Relaxed structures: P21/m TiS3(001) on P3221 SiO2(10-11)

4 cells of TiS3(001) on 2 of SiO2(10-11), with [100] along [1-210]; the film is strained by +0.5% and −2.3% in the plane and +0.5% along its normal. The learned potential PET-MAD placed the film on the substrate, for up to three pairs of terminations. DFT then relaxed up to 6 Å on each side of the interface, with the rest of the substrate held and the rest of the film rigid, and the same atoms of each slab alone.

The interface (72 O, 72 S, 36 Si and 24 Ti atoms), relaxed in r2SCAN+rVV10:
204
Lattice="4.874 0 0 0 13.6808 0 0 0 57.6" pbc="T T F"
O 3.217 0.142 6.885
O 0.78 6.982 6.885
O 3.18 5.485 7.031
O 0.743 12.325 7.031
Si 2.142 6.693 7.495
Si 4.579 13.533 7.495
O 1.702 3.316 7.617
O 4.139 10.157 7.617
Si 2.88 4.304 8.075
Si 0.443 11.144 8.075
O 0.51 1.047 8.229
O 2.947 7.887 8.229
Si 0.67 2.579 8.622
O 4.133 3.442 8.639
Si 3.107 9.419 8.622
O 1.696 10.282 8.639
O 1.983 5.482 9.073
O 4.42 12.323 9.073
O 1.455 2.608 10.071
O 3.892 9.449 10.071
O 3.413 0.697 10.443
O 0.976 7.538 10.443
Si 1.172 5.924 10.463
Si 3.609 12.764 10.463
O 4.59 5.261 10.665
O 2.153 12.101 10.665
Si 2.519 1.904 11.082
Si 0.082 8.745 11.082
O 2.13 5.372 11.639
O 4.567 12.213 11.639
O 3.544 3.045 11.661
O 1.107 9.886 11.661
Si 3.569 4.657 11.787
Si 1.132 11.497 11.787
O 1.675 1.264 12.297
O 4.112 8.105 12.297
O 4.112 5.041 13.255
O 1.675 11.881 13.255
Si 1.132 1.648 13.765
Si 3.569 8.488 13.765
O 1.107 3.26 13.892
O 3.544 10.1 13.892
O 4.529 1.033 13.96
O 2.092 7.874 13.96
Si 0.173 4.455 14.437
Si 2.61 11.295 14.437
O 2.092 1.036 14.914
O 4.529 7.876 14.914
O 1.107 5.65 14.982
O 3.544 12.49 14.982
Si 3.569 0.421 15.109
Si 1.132 7.262 15.109
O 4.112 3.869 15.619
O 1.675 10.709 15.619
O 4.112 0.805 16.577
O 1.675 7.645 16.577
Si 3.569 4.253 17.087
Si 1.132 11.093 17.087
O 3.544 5.864 17.214
O 1.107 12.705 17.214
O 2.092 3.638 17.282
O 4.529 10.478 17.282
Si 0.173 0.219 17.759
Si 2.61 7.059 17.759
O 4.529 3.641 18.235
O 2.092 10.481 18.235
O 1.107 1.414 18.304
O 3.544 8.255 18.304
Si 1.132 3.026 18.43
Si 3.569 9.866 18.43
O 1.675 6.474 18.94
O 4.112 13.314 18.94
O 1.675 3.41 19.898
O 4.112 10.25 19.898
Si 1.095 6.867 20.392
Si 3.516 13.671 20.39
O 4.466 6.298 20.525
O 2.009 13.112 20.467
O 3.507 1.6 20.597
O 1.066 8.463 20.601
Si 2.626 2.852 21.079
Si 0.164 9.706 21.119
O 3.626 4.035 21.53
O 2.032 6.18 21.526
O 4.463 12.995 21.502
O 1.173 10.874 21.559
Si 3.546 5.638 21.67
Si 1.116 12.487 21.672
O 1.726 2.479 22.376
O 4.175 9.264 22.425
O 4.093 6.021 23.131
O 1.712 12.948 23.061
Si 1.691 2.906 23.931
Si 3.972 9.745 23.975
O 3.487 11.254 24.029
O 1.151 4.417 24.087
O 3.748 0.135 24.32
Si 0.182 5.67 24.355
Si 2.612 12.607 24.379
O 3.154 2.747 24.625
O 0.739 1.913 24.742
O 1.111 6.924 24.676
O 2.943 8.719 24.689
O 0.487 9.527 24.81
Si 4.105 1.49 25.021
Si 1.497 8.363 25.265
O 3.994 5.434 25.6
O 1.788 12.651 25.688
S 4.141 4.8 27.095
S 4.093 1.231 27.233
S 1.696 7.997 27.438
S 4.34 11.378 27.387
S 1.213 4.373 27.452
S 4.152 7.994 27.489
S 1.238 0.962 27.614
S 1.473 11.229 27.662
Ti 0.374 6.279 28.851
Ti 0.354 9.573 28.963
Ti 0.305 2.638 29.139
Ti 0.369 12.816 29.077
S 2.79 2.792 29.842
S 2.808 6.174 29.854
S 2.813 9.603 29.921
S 2.815 13.018 29.882
S 0.364 4.481 30.704
S 0.384 7.867 30.733
S 0.355 0.978 30.801
S 0.37 11.252 30.823
Ti 2.812 1.036 31.673
Ti 2.812 4.457 31.673
Ti 2.812 7.877 31.673
Ti 2.812 11.297 31.673
S 3.831 2.727 33.165
S 1.803 2.773 33.179
S 3.831 6.147 33.165
S 1.803 6.194 33.179
S 1.803 9.614 33.179
S 3.831 9.567 33.165
S 1.803 13.034 33.179
S 3.831 12.987 33.165
S 0.267 1.02 36.243
S 0.267 4.44 36.243
S 0.267 7.861 36.243
S 0.267 11.281 36.243
S 3.114 1.05 36.27
S 3.114 4.47 36.27
S 3.114 7.89 36.27
S 3.114 11.311 36.27
Ti 4.136 2.746 37.755
Ti 4.136 6.166 37.755
Ti 4.136 9.586 37.755
Ti 4.136 13.006 37.755
S 1.698 2.747 38.681
S 1.698 6.167 38.681
S 1.698 9.587 38.681
S 1.698 13.007 38.681
S 4.136 1.035 39.53
S 4.136 4.455 39.53
S 4.136 7.875 39.53
S 4.136 11.296 39.53
Ti 1.701 1.036 40.457
Ti 1.701 4.457 40.457
Ti 1.701 7.877 40.457
Ti 1.701 11.297 40.457
S 2.72 2.727 41.949
S 2.72 6.147 41.949
S 2.72 9.567 41.949
S 2.72 12.987 41.949
S 0.692 2.773 41.963
S 0.692 6.194 41.963
S 0.692 9.614 41.963
S 0.692 13.034 41.963
S 4.03 1.02 45.027
S 4.03 4.44 45.027
S 4.03 7.861 45.027
S 4.03 11.281 45.027
S 2.003 1.05 45.054
S 2.003 4.47 45.054
S 2.003 7.89 45.054
S 2.003 11.311 45.054
Ti 3.026 2.746 46.539
Ti 3.026 6.166 46.539
Ti 3.026 9.586 46.539
Ti 3.026 13.006 46.539
S 0.589 2.745 47.461
S 0.589 6.165 47.461
S 0.589 9.585 47.461
S 0.589 13.006 47.461
S 3.027 1.034 48.297
S 3.027 4.455 48.297
S 3.027 7.875 48.297
S 3.027 11.295 48.297
Ti 0.589 1.036 49.225
Ti 0.589 4.456 49.225
Ti 0.589 7.876 49.225
Ti 0.589 11.297 49.225
S 1.6 2.735 50.722
S 4.446 2.756 50.714
S 1.6 6.155 50.722
S 4.446 6.176 50.714
S 1.6 9.575 50.722
S 4.446 9.596 50.714
S 1.6 12.995 50.722
S 4.446 13.016 50.714

The strained slab of P21/m TiS3(001) alone (72 S and 24 Ti atoms), relaxed in r2SCAN+rVV10:
96
Lattice="4.874 0 0 0 13.6808 0 0 0 38.4" pbc="T T F"
S 1.354 1.039 7.57
S 4.193 1.05 7.574
S 1.352 4.458 7.567
S 4.192 4.47 7.577
S 1.353 7.879 7.569
S 4.192 7.89 7.576
S 1.353 11.3 7.568
S 4.192 11.31 7.576
Ti 0.339 2.754 9.07
Ti 0.339 6.174 9.07
Ti 0.339 9.595 9.07
Ti 0.339 13.015 9.07
S 2.775 2.754 9.996
S 2.775 6.175 9.996
S 2.775 9.595 9.996
S 2.775 13.015 9.996
S 0.339 1.044 10.844
S 0.339 4.464 10.844
S 0.339 7.885 10.844
S 0.339 11.305 10.844
Ti 2.775 1.043 11.768
Ti 2.775 4.463 11.768
Ti 2.775 7.884 11.768
Ti 2.775 11.304 11.768
S 3.795 2.734 13.26
S 1.766 2.78 13.274
S 1.766 6.201 13.274
S 3.795 6.154 13.26
S 1.766 9.621 13.274
S 3.795 9.574 13.26
S 1.766 13.041 13.274
S 3.795 12.994 13.26
S 0.23 1.027 16.338
S 0.23 4.447 16.338
S 0.23 7.867 16.338
S 0.23 11.288 16.338
S 3.077 1.057 16.365
S 3.077 4.477 16.365
S 3.077 7.897 16.365
S 3.077 11.318 16.365
Ti 4.1 2.753 17.85
Ti 4.1 6.173 17.85
Ti 4.1 9.593 17.85
Ti 4.1 13.013 17.85
S 1.661 2.754 18.776
S 1.661 6.174 18.776
S 1.661 9.594 18.776
S 1.661 13.014 18.776
S 4.1 1.042 19.625
S 4.1 4.462 19.625
S 4.1 7.882 19.625
S 4.1 11.302 19.625
Ti 1.665 1.043 20.552
Ti 1.665 4.463 20.552
Ti 1.665 7.884 20.552
Ti 1.665 11.304 20.552
S 2.684 2.734 22.044
S 2.684 6.154 22.044
S 2.684 9.574 22.044
S 2.684 12.994 22.044
S 0.655 2.78 22.058
S 0.655 6.201 22.058
S 0.655 9.621 22.058
S 0.655 13.041 22.058
S 3.993 1.027 25.122
S 1.966 1.057 25.149
S 3.993 4.447 25.122
S 1.966 4.477 25.149
S 1.966 7.897 25.149
S 3.993 7.867 25.122
S 1.966 11.318 25.149
S 3.993 11.288 25.122
Ti 2.989 2.753 26.634
Ti 2.989 6.173 26.634
Ti 2.989 9.593 26.634
Ti 2.989 13.013 26.634
S 0.553 2.752 27.556
S 0.553 6.172 27.556
S 0.553 9.592 27.556
S 0.553 13.013 27.556
S 2.99 1.041 28.392
S 2.99 4.462 28.392
S 2.99 7.882 28.392
S 2.99 11.302 28.392
Ti 0.553 1.043 29.32
Ti 0.553 4.463 29.32
Ti 0.553 7.883 29.32
Ti 0.553 11.303 29.32
S 1.564 2.742 30.817
S 4.41 2.763 30.809
S 1.564 6.162 30.817
S 4.41 6.183 30.809
S 1.564 9.582 30.817
S 4.41 9.603 30.809
S 1.564 13.002 30.817
S 4.41 13.023 30.809

The interface (72 O, 72 S, 36 Si and 24 Ti atoms), relaxed in r2SCAN+rVV10:
204
Lattice="4.874 0 0 0 13.6808 0 0 0 60.48" pbc="T T F"
O 4.256 2.595 7.147
O 1.819 9.435 7.147
Si 3.633 3.105 8.44
Si 1.196 9.945 8.44
O 3.651 4.836 8.639
O 1.214 11.677 8.639
O 2.072 2.795 8.827
O 4.509 9.635 8.827
Si 3.029 5.871 9.602
Si 0.592 12.712 9.602
O 1.151 0.482 9.698
O 3.588 7.322 9.698
O 4.458 2.668 9.835
O 2.021 9.509 9.835
Si 1.095 2.146 9.889
Si 3.532 8.986 9.889
O 1.733 5.514 10.444
O 4.17 12.354 10.444
O 1.631 2.411 11.396
O 4.068 9.251 11.396
Si 1.123 5.906 11.918
Si 3.56 12.747 11.918
O 3.544 0.659 12.022
O 4.487 5.304 12.014
O 1.107 7.499 12.022
O 2.05 12.145 12.014
Si 2.595 1.862 12.548
Si 0.158 8.702 12.548
O 2.075 5.252 13.034
O 4.512 12.092 13.034
O 3.544 3.045 13.093
O 1.107 9.886 13.093
Si 3.569 4.657 13.22
Si 1.132 11.497 13.22
O 1.675 1.264 13.729
O 4.112 8.105 13.729
O 4.112 5.041 14.688
O 1.675 11.881 14.688
Si 1.132 1.648 15.198
Si 3.569 8.488 15.198
O 1.107 3.26 15.324
O 3.544 10.1 15.324
O 4.529 1.033 15.393
O 2.092 7.874 15.393
Si 0.173 4.455 15.869
Si 2.61 11.295 15.869
O 2.092 1.036 16.346
O 4.529 7.876 16.346
O 1.107 5.65 16.414
O 3.544 12.49 16.414
Si 3.569 0.421 16.541
Si 1.132 7.262 16.541
O 4.112 3.869 17.051
O 1.675 10.709 17.051
O 4.112 0.805 18.009
O 1.675 7.645 18.009
Si 3.569 4.253 18.519
Si 1.132 11.093 18.519
O 3.544 5.864 18.646
O 1.107 12.705 18.646
O 2.092 3.638 18.714
O 4.529 10.478 18.714
Si 0.173 0.219 19.191
Si 2.61 7.059 19.191
O 1.107 1.414 19.736
O 4.529 3.641 19.668
O 3.544 8.255 19.736
O 2.092 10.481 19.668
Si 1.132 3.026 19.863
Si 3.569 9.866 19.863
O 1.675 6.474 20.373
O 4.112 13.314 20.373
O 1.675 3.41 21.331
O 4.112 10.25 21.331
Si 3.463 0.053 21.771
Si 1.031 6.893 21.775
O 1.948 13.173 21.847
O 4.392 6.327 21.852
O 3.498 1.624 22.032
O 1.058 8.464 22.034
Si 2.586 2.867 22.558
Si 0.148 9.708 22.559
O 3.619 4.065 22.874
O 1.187 10.902 22.865
O 4.386 13.017 23.04
Si 3.589 5.634 23.083
O 1.959 6.197 23.053
Si 1.147 12.471 23.074
O 1.693 2.51 23.822
O 4.136 9.358 23.83
O 4.396 6.061 24.4
O 1.948 12.89 24.395
Si 1.092 6.126 24.803
Si 3.52 12.964 24.786
O 1.77 4.753 25.188
O 4.2 11.599 25.198
O 3.961 0.673 25.277
Si 1.422 3.131 25.35
O 1.54 7.49 25.351
Si 3.866 9.973 25.362
O 4.741 3.051 25.649
O 2.315 9.874 25.67
O 2.383 2.434 26.379
O 4.83 9.279 26.39
Si 3.924 1.872 26.52
Si 1.495 8.718 26.571
O 4.505 1.341 27.812
O 2.044 8.229 27.895
S 0.836 3.195 30.107
S 3.776 6.6 30.063
S 3.758 10.034 30.082
S 0.838 13.432 30.122
S 3.682 3.189 30.195
S 0.931 6.59 30.236
S 0.916 10.038 30.212
S 3.687 13.434 30.205
Ti 4.727 1.471 31.637
Ti 4.727 4.9 31.645
Ti 4.734 8.313 31.627
Ti 4.728 11.733 31.651
S 2.288 1.475 32.572
S 2.292 4.897 32.577
S 2.297 8.316 32.569
S 2.291 11.734 32.579
S 4.733 3.182 33.422
S 4.723 6.613 33.422
S 4.724 10.016 33.422
S 4.733 13.45 33.427
Ti 2.292 3.184 34.348
Ti 2.292 6.604 34.348
Ti 2.292 10.024 34.348
Ti 2.292 13.444 34.348
S 3.311 1.454 35.84
S 3.311 4.874 35.84
S 3.311 8.294 35.84
S 3.311 11.715 35.84
S 1.283 1.501 35.854
S 1.283 4.921 35.854
S 1.283 8.341 35.854
S 1.283 11.761 35.854
S 2.593 3.197 38.945
S 4.62 3.167 38.918
S 2.593 6.618 38.945
S 4.62 6.588 38.918
S 2.593 10.038 38.945
S 4.62 10.008 38.918
S 4.62 13.428 38.918
S 2.593 13.458 38.945
Ti 3.616 1.473 40.43
Ti 3.616 4.893 40.43
Ti 3.616 8.313 40.43
Ti 3.616 11.734 40.43
S 1.177 1.474 41.356
S 1.177 4.894 41.356
S 1.177 8.315 41.356
S 1.177 11.735 41.356
S 3.616 3.182 42.205
S 3.616 6.603 42.205
S 3.616 10.023 42.205
S 3.616 13.443 42.205
Ti 1.181 3.184 43.132
Ti 1.181 6.604 43.132
Ti 1.181 10.024 43.132
Ti 1.181 13.444 43.132
S 0.172 1.501 44.638
S 2.2 1.454 44.624
S 0.172 4.921 44.638
S 2.2 4.874 44.624
S 0.172 8.341 44.638
S 2.2 8.294 44.624
S 2.2 11.715 44.624
S 0.172 11.761 44.638
S 1.482 3.197 47.729
S 3.509 3.167 47.702
S 1.482 6.618 47.729
S 3.509 6.588 47.702
S 1.482 10.038 47.729
S 3.509 10.008 47.702
S 3.509 13.428 47.702
S 1.482 13.458 47.729
Ti 2.505 1.473 49.214
Ti 2.505 4.893 49.214
Ti 2.505 8.313 49.214
Ti 2.505 11.734 49.214
S 0.069 1.472 50.136
S 0.069 4.893 50.136
S 0.069 8.313 50.136
S 0.069 11.733 50.136
S 2.506 3.182 50.972
S 2.506 6.602 50.972
S 2.506 10.022 50.972
S 2.506 13.443 50.972
Ti 0.069 3.183 51.9
Ti 0.069 6.604 51.9
Ti 0.069 10.024 51.9
Ti 0.069 13.444 51.9
S 1.08 1.462 53.397
S 3.926 1.483 53.389
S 1.08 4.882 53.397
S 3.926 4.903 53.389
S 1.08 8.302 53.397
S 3.926 8.323 53.389
S 1.08 11.723 53.397
S 3.926 11.743 53.389
